Relaxed structures: P4/mbm YB4(100) on P-3m1 CaO2H2(0001)

3 cells of YB4(100) on 8 of CaO2H2(0001), with [010] along [11-20]; the film is strained by +2.8% and +0.7% in the plane and −0.6% along its normal. The learned potential PET-MAD placed the film on the substrate, for up to three pairs of terminations. DFT then relaxed up to 6 Å on each side of the interface, with the rest of the substrate held and the rest of the film rigid, and the same atoms of each slab alone.

The interface (96 B, 32 Ca, 64 H, 64 O and 24 Y atoms), relaxed in r2SCAN+rVV10:
280
Lattice="7.1452 0 0 0 12.3759 0 0 0 46.08" pbc="T T F"
H 1.794 1.021 6.571
H 5.367 1.021 6.571
H 0.008 4.114 6.571
H 3.581 4.114 6.571
H 1.794 7.208 6.571
H 5.367 7.208 6.571
H 0.008 10.303 6.571
H 3.581 10.303 6.571
O 1.79 1.023 7.529
O 5.363 1.023 7.529
O 0.004 4.117 7.529
O 3.577 4.117 7.529
O 1.79 7.21 7.529
O 5.363 7.21 7.529
O 0.004 10.305 7.529
O 3.577 10.305 7.529
Ca 1.792 3.085 8.662
Ca 5.364 3.085 8.662
Ca 0.005 6.179 8.662
Ca 3.578 6.179 8.662
Ca 1.792 9.273 8.662
Ca 5.364 9.273 8.662
Ca 0.005 12.367 8.662
Ca 3.578 12.367 8.662
O 0.005 2.055 9.813
O 3.578 2.055 9.813
O 1.792 5.149 9.813
O 5.364 5.149 9.813
O 0.005 8.243 9.813
O 3.578 8.243 9.813
O 1.792 11.337 9.813
O 5.364 11.337 9.813
H 0 2.052 10.774
H 3.573 2.052 10.774
H 1.786 5.146 10.774
H 5.359 5.146 10.774
H 0 8.24 10.774
H 3.573 8.24 10.774
H 1.786 11.334 10.774
H 5.359 11.334 10.774
H 1.784 1.031 11.354
H 5.357 1.031 11.354
H 3.571 4.125 11.354
H 7.143 4.125 11.354
H 1.784 7.219 11.354
H 5.357 7.219 11.354
H 3.571 10.313 11.354
H 7.143 10.313 11.354
O 1.786 1.031 12.315
O 5.359 1.031 12.315
O 0 4.125 12.315
O 3.573 4.125 12.315
O 1.786 7.219 12.315
O 5.359 7.219 12.315
O 0 10.313 12.315
O 3.573 10.313 12.315
Ca 0 0 13.464
Ca 3.573 0 13.464
Ca 1.786 3.094 13.464
Ca 5.359 3.094 13.464
Ca 0 6.188 13.464
Ca 3.573 6.188 13.464
Ca 1.786 9.282 13.464
Ca 5.359 9.282 13.464
O 0 2.063 14.613
O 3.573 2.063 14.613
O 1.786 5.157 14.613
O 5.359 5.157 14.613
O 0 8.251 14.613
O 3.573 8.251 14.613
O 1.786 11.345 14.613
O 5.359 11.345 14.613
H 0 2.063 15.581
H 3.573 2.063 15.581
H 1.786 5.157 15.581
H 5.359 5.157 15.581
H 0 8.251 15.581
H 3.573 8.251 15.581
H 1.786 11.345 15.581
H 5.359 11.345 15.581
H 1.786 1.031 16.078
H 5.359 1.031 16.078
H 0 4.125 16.078
H 3.573 4.125 16.078
H 1.786 7.219 16.078
H 5.359 7.219 16.078
H 0 10.313 16.078
H 3.573 10.313 16.078
O 1.786 1.031 17.045
O 5.359 1.031 17.045
O 0 4.125 17.045
O 3.573 4.125 17.045
O 1.786 7.219 17.045
O 5.359 7.219 17.045
O 0 10.313 17.045
O 3.573 10.313 17.045
Ca 0 0 18.194
Ca 3.573 0 18.194
Ca 1.786 3.094 18.194
Ca 5.359 3.094 18.194
Ca 0 6.188 18.194
Ca 3.573 6.188 18.194
Ca 1.786 9.282 18.194
Ca 5.359 9.282 18.194
O 0 2.063 19.343
O 3.573 2.063 19.343
O 1.786 5.157 19.343
O 5.359 5.157 19.343
O 0 8.251 19.343
O 3.573 8.251 19.343
O 1.786 11.345 19.343
O 5.359 11.345 19.343
H 7.118 1.98 20.302
H 3.508 2.208 20.293
H 5.382 5.077 20.302
H 1.686 5.205 20.3
H 3.528 8.253 20.305
H 7.089 8.26 20.305
H 1.766 11.267 20.303
H 5.328 11.312 20.305
H 0.035 4.012 20.745
H 3.292 4.193 20.736
H 1.673 7.271 20.835
H 5.147 7.332 20.785
H 1.634 0.829 20.932
H 5.125 0.849 20.897
H 3.417 10.286 21.096
H 6.998 10.251 21.134
O 3.34 4.034 21.685
O 7.046 4.099 21.696
O 5.14 7.293 21.748
O 1.63 7.192 21.794
O 1.535 0.905 21.888
O 5.168 0.869 21.86
O 6.953 10.232 22.096
O 3.347 10.314 22.056
Ca 6.896 6.19 22.74
Ca 5.185 3.03 22.807
Ca 1.615 3.03 22.905
Ca 3.419 6.106 22.866
Ca 3.35 0.092 23.079
Ca 6.922 12.333 23.089
Ca 1.641 9.126 23.189
Ca 5.1 9.154 23.179
O 5.252 5.066 23.714
O 6.987 2.072 23.996
O 6.957 8.034 24.099
O 3.357 2.261 24.169
O 3.297 7.916 24.243
O 4.92 11.317 24.323
O 1.724 11.334 24.507
O 1.992 4.829 24.561
H 5.131 5.165 24.711
H 6.88 2.123 24.952
H 1.216 5.086 25.084
H 6.983 8.011 25.065
H 5.466 11.382 25.118
H 1.132 10.887 25.155
H 5.019 1.125 25.324
H 4.791 9.253 25.429
Y 3.274 3.368 25.961
Y 3.249 7.356 26.262
Y 3.162 11.22 26.392
B 5.257 1.097 26.477
B 5.075 5.238 26.486
B 5.184 9.317 26.537
B 1.283 9.378 27.17
B 6.712 1.095 27.407
B 6.656 5.23 27.364
B 1.156 5.255 27.449
B 6.747 9.336 27.35
B 1.196 1.081 27.463
B 5.441 2.329 27.646
B 5.492 10.565 27.649
B 5.466 12.229 27.647
B 5.43 4.002 27.652
B 5.434 6.447 27.666
B 5.475 8.108 27.684
B 4.228 1.075 27.892
B 4.205 5.228 28.002
B 4.222 9.345 27.989
B 2.58 1.036 28.247
B 2.531 5.234 28.281
B 2.529 9.351 28.321
B 5.709 1.086 28.907
B 5.699 5.221 28.942
Y 0.564 7.382 28.927
B 5.722 9.343 28.92
Y 0.515 3.192 28.982
Y 0.564 11.286 28.961
Y 4.169 3.165 29.947
Y 4.161 11.388 29.95
B 2.161 1.071 29.954
B 2.144 5.224 29.973
Y 4.171 7.287 29.961
B 2.2 9.327 29.999
B 6.075 1.099 30.59
B 6.094 5.207 30.608
B 6.095 9.347 30.598
B 0.632 1.085 30.935
B 0.635 5.216 30.957
B 0.644 9.335 30.959
B 1.884 2.31 31.189
B 1.887 3.984 31.199
B 1.882 6.438 31.206
B 1.892 8.109 31.221
B 1.892 10.558 31.219
B 1.884 12.231 31.197
B 3.142 1.086 31.487
B 3.141 5.22 31.488
B 3.148 9.338 31.499
B 4.839 1.109 31.823
B 4.839 5.234 31.823
B 4.839 9.359 31.823
B 1.627 1.077 32.461
Y 6.75 3.15 32.487
B 1.627 5.202 32.461
Y 6.75 7.275 32.487
B 1.627 9.328 32.461
Y 6.75 11.4 32.487
B 5.198 1.076 33.499
Y 3.175 3.152 33.474
B 5.198 5.201 33.499
Y 3.175 7.277 33.474
B 5.198 9.327 33.499
Y 3.175 11.402 33.474
B 1.269 1.107 34.139
B 1.269 5.232 34.139
B 1.269 9.357 34.139
B 6.715 1.097 34.473
B 6.715 5.222 34.473
B 6.715 9.348 34.473
B 5.462 2.316 34.749
B 5.465 3.983 34.747
B 5.462 6.441 34.749
B 5.465 8.108 34.747
B 5.462 10.566 34.749
B 5.465 12.234 34.747
B 4.212 1.087 35
B 4.212 5.212 35
B 4.212 9.337 35
B 2.526 1.091 35.362
B 2.526 5.216 35.362
B 2.526 9.342 35.362
B 5.721 1.089 35.967
Y 0.62 3.159 36.012
B 5.721 5.214 35.967
Y 0.62 7.284 36.012
B 5.721 9.339 35.967
Y 0.62 11.409 36.012
B 2.122 1.091 37.033
Y 4.092 3.151 37.031
B 2.122 5.216 37.033
Y 4.092 7.276 37.031
B 2.122 9.342 37.033
Y 4.092 11.402 37.031
B 6.063 1.093 37.661
B 6.063 5.218 37.661
B 6.063 9.344 37.661
B 0.609 1.089 37.93
B 0.609 5.215 37.93
B 0.609 9.34 37.93
B 1.871 2.314 38.324
B 1.869 3.992 38.322
B 1.871 6.439 38.324
B 1.869 8.117 38.322
B 1.871 10.564 38.324
B 1.869 12.243 38.322
B 3.089 1.09 38.652
B 4.76 1.09 38.668
B 3.089 5.215 38.652
B 4.76 5.215 38.668
B 3.089 9.341 38.652
B 4.76 9.341 38.668
Y 6.829 3.155 39.442
Y 6.829 7.28 39.442
Y 6.829 11.406 39.442
B 1.45 1.09 39.492
B 1.45 5.216 39.492
B 1.45 9.341 39.492

The strained slab of P4/mbm YB4(100) alone (96 B and 24 Y atoms), relaxed in r2SCAN+rVV10:
120
Lattice="7.1452 0 0 0 12.3759 0 0 0 26.88" pbc="T T F"
B 4.656 0.986 6.896
Y 2.954 3.048 6.937
B 4.656 5.112 6.896
Y 2.955 7.173 6.937
B 4.656 9.237 6.896
Y 2.955 11.3 6.937
B 0.807 0.986 7.803
B 6.295 0.986 7.765
B 0.807 5.112 7.804
B 6.295 5.112 7.765
B 0.807 9.237 7.804
B 6.295 9.237 7.765
B 5.071 2.208 8.083
B 5.071 3.89 8.084
B 5.071 6.333 8.083
B 5.07 8.015 8.084
B 5.07 10.459 8.083
B 5.071 12.141 8.084
B 3.827 0.986 8.478
B 3.827 5.112 8.478
B 3.827 9.237 8.478
B 2.149 0.985 8.759
B 2.149 5.11 8.758
B 2.149 9.235 8.758
B 5.326 0.987 9.374
Y 0.15 3.047 9.385
B 5.326 5.112 9.374
Y 0.15 7.173 9.386
B 5.326 9.238 9.374
Y 0.15 11.299 9.386
B 1.79 0.982 10.441
Y 3.801 3.051 10.416
B 1.79 5.107 10.441
Y 3.801 7.176 10.416
B 1.79 9.233 10.441
Y 3.801 11.302 10.416
B 5.728 0.989 11.053
B 5.728 5.114 11.053
B 5.728 9.24 11.053
B 0.267 0.984 11.418
B 0.267 5.109 11.418
B 0.267 9.235 11.418
B 1.513 2.206 11.663
B 1.515 3.882 11.663
B 1.513 6.331 11.663
B 1.515 8.007 11.663
B 1.513 10.457 11.663
B 1.515 12.132 11.663
B 2.773 0.987 11.947
B 2.773 5.113 11.947
B 2.773 9.238 11.947
B 4.471 1.006 12.281
B 4.471 5.131 12.281
B 4.471 9.257 12.281
B 1.259 0.975 12.919
Y 6.382 3.047 12.946
B 1.259 5.1 12.919
Y 6.382 7.173 12.946
B 1.259 9.225 12.919
Y 6.382 11.298 12.946
Y 2.806 3.05 13.933
Y 2.806 7.175 13.933
Y 2.806 11.3 13.933
B 4.83 0.974 13.958
B 4.83 5.099 13.958
B 4.83 9.224 13.958
B 0.9 1.004 14.597
B 0.9 5.13 14.597
B 0.9 9.255 14.597
B 6.347 0.995 14.931
B 6.347 5.12 14.931
B 6.347 9.245 14.931
B 5.094 2.213 15.207
B 5.096 3.881 15.205
B 5.094 6.339 15.207
B 5.096 8.006 15.205
B 5.094 10.464 15.207
B 5.096 12.131 15.205
B 3.844 0.984 15.459
B 3.844 5.109 15.459
B 3.844 9.235 15.459
B 2.157 0.989 15.82
B 2.157 5.114 15.82
B 2.157 9.239 15.82
B 5.353 0.986 16.426
B 5.353 5.112 16.426
B 5.353 9.237 16.426
Y 0.252 3.057 16.47
Y 0.252 7.182 16.47
Y 0.252 11.307 16.47
B 1.754 0.989 17.491
Y 3.724 3.049 17.489
B 1.754 5.114 17.491
Y 3.724 7.174 17.489
B 1.754 9.239 17.491
Y 3.724 11.299 17.489
B 5.695 0.991 18.12
B 5.695 5.116 18.12
B 5.695 9.241 18.12
B 0.241 0.987 18.388
B 0.241 5.112 18.388
B 0.241 9.237 18.388
B 1.503 2.211 18.782
B 1.501 3.89 18.78
B 1.503 6.337 18.782
B 1.501 8.015 18.78
B 1.503 10.462 18.782
B 1.501 12.14 18.78
B 2.721 0.988 19.11
B 4.392 0.988 19.127
B 2.721 5.113 19.11
B 4.392 5.113 19.127
B 2.721 9.238 19.11
B 4.392 9.238 19.127
B 1.081 0.988 19.95
Y 6.461 3.053 19.901
B 1.081 5.113 19.95
Y 6.461 7.178 19.901
B 1.081 9.239 19.95
Y 6.461 11.303 19.901
